Relaxed surfaces of CrC (P-6m2)

Miller indices refer to the conventional cell with roughly a = 2.7 Å, c = 2.6 Å. A slab's termination, or an adsorbate's site, needn't be the most stable one. Unless it was free, the lattice is the bulk crystal's, which may come from another functional.

A (11-21) slab (16 C and 16 Cr atoms), relaxed in RPBE:
32
Lattice="4.7085 0 0 0 5.9217 0 0 0 23.9404" pbc="T T F"
Cr 0.022 2.402 7.847
Cr 2.294 5.256 7.875
C 1.601 1.196 7.968
C 3.079 1.249 8.107
C 0.718 4.159 8.269
Cr 4.663 5.921 8.931
Cr 2.281 2.974 8.989
C 3.099 4.764 9.536
C 0.71 1.828 9.588
Cr 2.303 0.615 10.165
Cr 4.658 3.598 10.16
C 3.072 2.418 10.758
C 0.712 5.392 10.752
Cr 4.636 1.246 11.368
Cr 2.289 4.206 11.368
C 3.065 0.078 11.965
C 0.711 3.042 11.975
Cr 2.281 1.874 12.573
Cr 4.643 4.835 12.572
C 0.718 0.702 13.182
C 3.066 3.65 13.188
Cr 4.658 2.505 13.776
Cr 2.304 5.443 13.78
C 3.065 1.292 14.353
C 0.745 4.278 14.404
Cr 4.635 0.146 14.951
Cr 2.309 3.121 15.009
C 3.072 4.883 15.671
C 0.725 1.871 15.833
C 3.956 1.924 15.973
Cr 2.376 0.718 16.093
Cr 4.649 3.785 16.066

A (11-21) slab with N added as an adsorbate (32 C, 32 Cr and 1 N atoms), relaxed in RPBE with the first 34 atoms held:
65
Lattice="4.7085 5.9217 0 -4.7085 5.9217 0 0 0 23.9404" pbc="T T F"
Cr 0.022 2.402 6.597
Cr -2.414 5.256 6.625
Cr 2.294 5.256 6.625
Cr 0.022 8.323 6.597
C -3.107 7.117 6.718
C 1.601 7.117 6.718
C -1.63 7.171 6.857
C 3.079 7.171 6.857
C 0.718 4.159 7.019
C 0.718 10.081 7.019
Cr 2.281 2.974 7.739
Cr -0.045 5.921 7.681
Cr 4.663 5.921 7.681
Cr 2.281 8.895 7.739
C 0.71 1.828 8.338
C -1.61 4.764 8.286
C 3.099 4.764 8.286
C 0.71 7.749 8.338
Cr -0.05 3.598 8.91
Cr -2.405 6.537 8.915
Cr 2.303 6.537 8.915
Cr -0.05 9.52 8.91
C -1.637 2.418 9.508
C -3.997 5.392 9.502
C 0.712 5.392 9.502
C -1.637 8.34 9.508
Cr -0.073 1.246 10.118
Cr -2.42 4.206 10.118
Cr 2.289 4.206 10.118
Cr -0.073 7.167 10.118
C 0.711 3.042 10.725
C -1.643 5.999 10.715
C 3.065 5.999 10.715
C 0.711 8.964 10.725
Cr -0.065 4.835 11.321
Cr -2.425 7.794 11.327
Cr 2.281 7.793 11.324
Cr -0.068 10.76 11.329
C -1.64 3.647 11.928
C -3.988 6.627 11.938
C 0.717 6.623 11.933
C -1.646 9.57 11.939
Cr -0.051 2.505 12.529
Cr -2.407 5.447 12.525
Cr 2.3 5.438 12.53
Cr -0.061 8.42 12.523
C -1.647 7.227 13.11
C 3.072 7.206 13.105
C 0.744 10.169 13.117
C 0.74 4.283 13.152
Cr -0.04 0.153 13.741
Cr -2.417 3.099 13.733
Cr -0.081 6.085 13.7
Cr 2.306 3.094 13.769
C -1.588 4.869 14.335
C 3.037 4.872 14.398
C 0.698 1.956 14.507
C 0.688 7.824 14.584
C -0.783 1.957 14.703
C -0.784 7.852 14.68
Cr -0.071 3.811 14.815
Cr 2.345 6.628 14.821
Cr -2.434 6.558 14.872
Cr 0.016 9.833 14.891
N -3.79 5.345 15.436

A (11-21) slab with N added as an adsorbate (32 C, 32 Cr and 1 N atoms), relaxed in RPBE with the first 34 atoms held:
65
Lattice="4.7085 5.9217 0 -4.7085 5.9217 0 0 0 23.9404" pbc="T T F"
Cr 0.022 2.402 6.597
Cr -2.414 5.256 6.625
Cr 2.294 5.256 6.625
Cr 0.022 8.323 6.597
C -3.107 7.117 6.718
C 1.601 7.117 6.718
C -1.63 7.171 6.857
C 3.079 7.171 6.857
C 0.718 4.159 7.019
C 0.718 10.081 7.019
Cr 2.281 2.974 7.739
Cr -0.045 5.921 7.681
Cr 4.663 5.921 7.681
Cr 2.281 8.895 7.739
C 0.71 1.828 8.338
C -1.61 4.764 8.286
C 3.099 4.764 8.286
C 0.71 7.749 8.338
Cr -0.05 3.598 8.91
Cr -2.405 6.537 8.915
Cr 2.303 6.537 8.915
Cr -0.05 9.52 8.91
C -1.637 2.418 9.508
C -3.997 5.392 9.502
C 0.712 5.392 9.502
C -1.637 8.34 9.508
Cr -0.073 1.246 10.118
Cr -2.42 4.206 10.118
Cr 2.289 4.206 10.118
Cr -0.073 7.167 10.118
C 0.711 3.042 10.725
C -1.643 5.999 10.715
C 3.065 5.999 10.715
C 0.711 8.964 10.725
Cr -0.065 4.835 11.322
Cr -2.426 7.796 11.318
Cr 2.283 7.798 11.323
Cr -0.068 10.759 11.327
C -1.641 3.651 11.941
C -3.979 6.621 11.932
C 0.723 6.622 11.931
C -1.638 9.57 11.938
Cr -0.048 2.495 12.525
Cr -2.408 5.445 12.53
Cr 2.308 5.45 12.538
Cr -0.053 8.422 12.527
C 0.742 4.268 13.142
C -1.624 7.197 13.069
C 3.069 7.215 13.102
C 0.734 10.191 13.16
Cr -0.102 0.128 13.693
Cr 2.295 3.074 13.745
Cr -0.051 6.083 13.708
Cr -2.396 3.134 13.771
C -1.616 4.912 14.417
C 2.969 4.799 14.459
C 0.739 1.877 14.559
C 0.782 7.814 14.622
C -0.737 2.002 14.683
Cr -0.042 3.812 14.818
Cr -2.269 6.68 14.845
C -0.677 7.83 14.821
Cr -0.035 9.693 14.845
Cr 2.411 6.663 14.858
N 3.73 5.301 15.527

A (11-21) slab with O added as an adsorbate (32 C, 32 Cr and 1 O atoms), relaxed in RPBE with the first 34 atoms held:
65
Lattice="4.7085 5.9217 0 -4.7085 5.9217 0 0 0 23.9404" pbc="T T F"
Cr 0.022 2.402 6.597
Cr -2.414 5.256 6.625
Cr 2.294 5.256 6.625
Cr 0.022 8.323 6.597
C -3.107 7.117 6.718
C 1.601 7.117 6.718
C -1.63 7.171 6.857
C 3.079 7.171 6.857
C 0.718 4.159 7.019
C 0.718 10.081 7.019
Cr 2.281 2.974 7.739
Cr -0.045 5.921 7.681
Cr 4.663 5.921 7.681
Cr 2.281 8.895 7.739
C 0.71 1.828 8.338
C -1.61 4.764 8.286
C 3.099 4.764 8.286
C 0.71 7.749 8.338
Cr -0.05 3.598 8.91
Cr -2.405 6.537 8.915
Cr 2.303 6.537 8.915
Cr -0.05 9.52 8.91
C -1.637 2.418 9.508
C -3.997 5.392 9.502
C 0.712 5.392 9.502
C -1.637 8.34 9.508
Cr -0.073 1.246 10.118
Cr -2.42 4.206 10.118
Cr 2.289 4.206 10.118
Cr -0.073 7.167 10.118
C 0.711 3.042 10.725
C -1.643 5.999 10.715
C 3.065 5.999 10.715
C 0.711 8.964 10.725
Cr -0.064 4.837 11.323
Cr -2.425 7.794 11.325
Cr 2.283 7.793 11.322
Cr -0.067 10.76 11.328
C -1.639 3.647 11.929
C -3.988 6.623 11.939
C 0.715 6.627 11.933
C -1.645 9.57 11.939
Cr -0.049 2.505 12.527
Cr -2.406 5.441 12.522
Cr 2.305 5.443 12.531
Cr -0.061 8.424 12.528
C -1.657 7.219 13.111
C 3.075 7.204 13.102
C 0.747 10.174 13.123
C 0.743 4.29 13.153
Cr -0.043 0.157 13.748
Cr -2.404 3.103 13.732
Cr -0.082 6.092 13.701
Cr 2.313 3.105 13.767
C -1.591 4.873 14.348
C 3.036 4.878 14.394
C 0.704 1.967 14.492
C 0.683 7.821 14.586
C -0.773 1.959 14.72
C -0.794 7.865 14.721
Cr -0.073 3.813 14.817
Cr 2.344 6.637 14.823
Cr -2.404 6.564 14.853
Cr 0.01 9.778 14.856
O -3.892 5.43 15.483

A (11-21) slab with O added as an adsorbate (32 C, 32 Cr and 1 O atoms), relaxed in RPBE with the first 34 atoms held:
65
Lattice="4.7085 5.9217 0 -4.7085 5.9217 0 0 0 23.9404" pbc="T T F"
Cr 0.022 2.402 6.597
Cr -2.414 5.256 6.625
Cr 2.294 5.256 6.625
Cr 0.022 8.323 6.597
C -3.107 7.117 6.718
C 1.601 7.117 6.718
C -1.63 7.171 6.857
C 3.079 7.171 6.857
C 0.718 4.159 7.019
C 0.718 10.081 7.019
Cr 2.281 2.974 7.739
Cr -0.045 5.921 7.681
Cr 4.663 5.921 7.681
Cr 2.281 8.895 7.739
C 0.71 1.828 8.338
C -1.61 4.764 8.286
C 3.099 4.764 8.286
C 0.71 7.749 8.338
Cr -0.05 3.598 8.91
Cr -2.405 6.537 8.915
Cr 2.303 6.537 8.915
Cr -0.05 9.52 8.91
C -1.637 2.418 9.508
C -3.997 5.392 9.502
C 0.712 5.392 9.502
C -1.637 8.34 9.508
Cr -0.073 1.246 10.118
Cr -2.42 4.206 10.118
Cr 2.289 4.206 10.118
Cr -0.073 7.167 10.118
C 0.711 3.042 10.725
C -1.643 5.999 10.715
C 3.065 5.999 10.715
C 0.711 8.964 10.725
Cr -0.063 4.833 11.328
Cr -2.428 7.791 11.317
Cr 2.279 7.796 11.325
Cr -0.066 10.754 11.32
C -1.639 3.65 11.946
C -3.987 6.616 11.921
C 0.71 6.627 11.933
C -1.647 9.571 11.934
Cr -0.046 2.499 12.524
Cr -2.401 5.437 12.527
Cr 2.295 5.444 12.527
Cr -0.06 8.43 12.533
C -1.638 7.212 13.086
C 3.063 7.216 13.088
C 0.749 4.293 13.175
C 0.741 10.2 13.16
Cr -0.07 0.152 13.685
Cr 2.302 3.124 13.744
Cr -0.08 6.063 13.694
Cr -2.408 3.11 13.763
C -1.636 4.888 14.419
C 3.093 4.898 14.396
C 0.72 1.901 14.499
C 0.728 7.789 14.587
C -0.758 1.964 14.676
C -0.75 7.838 14.719
Cr -2.345 6.629 14.815
Cr 2.395 6.658 14.846
Cr -0.068 9.708 14.818
Cr -0.059 3.808 15.024
O 0.309 4.144 16.545

A (11-21) slab (32 C and 32 Cr atoms), relaxed in RPBE with the first 34 atoms held:
64
Lattice="4.7085 5.9217 0 -4.7085 5.9217 0 0 0 23.9404" pbc="T T F"
Cr 0.022 2.402 6.597
Cr -2.414 5.256 6.625
Cr 2.294 5.256 6.625
Cr 0.022 8.323 6.597
C -3.107 7.117 6.718
C 1.601 7.117 6.718
C -1.63 7.171 6.857
C 3.079 7.171 6.857
C 0.718 4.159 7.019
C 0.718 10.081 7.019
Cr 2.281 2.974 7.739
Cr -0.045 5.921 7.681
Cr 4.663 5.921 7.681
Cr 2.281 8.895 7.739
C 0.71 1.828 8.338
C -1.61 4.764 8.286
C 3.099 4.764 8.286
C 0.71 7.749 8.338
Cr -0.05 3.598 8.91
Cr -2.405 6.537 8.915
Cr 2.303 6.537 8.915
Cr -0.05 9.52 8.91
C -1.637 2.418 9.508
C -3.997 5.392 9.502
C 0.712 5.392 9.502
C -1.637 8.34 9.508
Cr -0.073 1.246 10.118
Cr -2.42 4.206 10.118
Cr 2.289 4.206 10.118
Cr -0.073 7.167 10.118
C 0.711 3.042 10.725
C -1.643 5.999 10.715
C 3.065 5.999 10.715
C 0.711 8.964 10.725
Cr -0.066 4.836 11.323
Cr -2.427 7.796 11.323
Cr 2.282 7.796 11.322
Cr -0.065 10.757 11.323
C -1.642 3.65 11.939
C -3.991 6.624 11.933
C 0.718 6.624 11.933
C -1.642 9.572 11.939
Cr -0.05 2.505 12.526
Cr -2.405 5.443 12.531
Cr 2.304 5.443 12.531
Cr -0.05 8.426 12.526
C -1.643 7.214 13.103
C 3.065 7.214 13.102
C 0.745 4.278 13.155
C 0.745 10.2 13.155
Cr -0.073 0.147 13.702
Cr -0.072 6.069 13.701
Cr -2.4 3.12 13.759
Cr 2.308 3.121 13.759
C -1.635 4.883 14.421
C 3.073 4.884 14.42
C 0.726 1.871 14.582
C 0.726 7.792 14.58
C -0.752 1.926 14.724
C -0.753 7.847 14.721
Cr -0.06 3.785 14.816
Cr -2.332 6.64 14.843
Cr 2.377 6.641 14.843
Cr -0.06 9.706 14.816
